Relaxed surfaces of SrZn2P2 (P-3m1)

Miller indices refer to the conventional cell with roughly a = 4.1 Å, c = 7.1 Å. A slab's termination, or an adsorbate's site, needn't be the most stable one. Unless it was free, the lattice is the bulk crystal's, which may come from another functional.

A (01-11) slab (10 P, 5 Sr and 10 Zn atoms), relaxed in r2SCAN:
25
Lattice="4.0802 0 0 -2.0401 7.9326 0 0 0 29.9261" pbc="T T F"
Zn 2.039 4.509 8.266
P -0.001 5.681 8.404
Sr 2.041 7.904 8.552
P 2.042 2.242 8.796
Zn 0.001 3.258 9.681
Zn -0.001 6.093 10.827
P 2.039 7.229 11.574
Sr 2.04 1.56 11.809
P 0.001 3.866 12.013
Zn 2.041 4.999 12.741
Zn 2.04 7.666 14.004
P 2.039 0.856 14.775
Sr 0 3.148 14.963
P 2.041 5.44 15.151
Zn 0 6.562 15.922
Zn 2.04 1.297 17.185
P -0.001 2.43 17.913
Sr 2.04 4.736 18.117
P 0.001 7 18.352
Zn 0.001 0.203 19.099
Zn -0.001 3.038 20.245
P 2.038 4.054 21.13
Sr -0.001 6.324 21.374
P 0.001 0.615 21.522
Zn 2.041 1.787 21.66
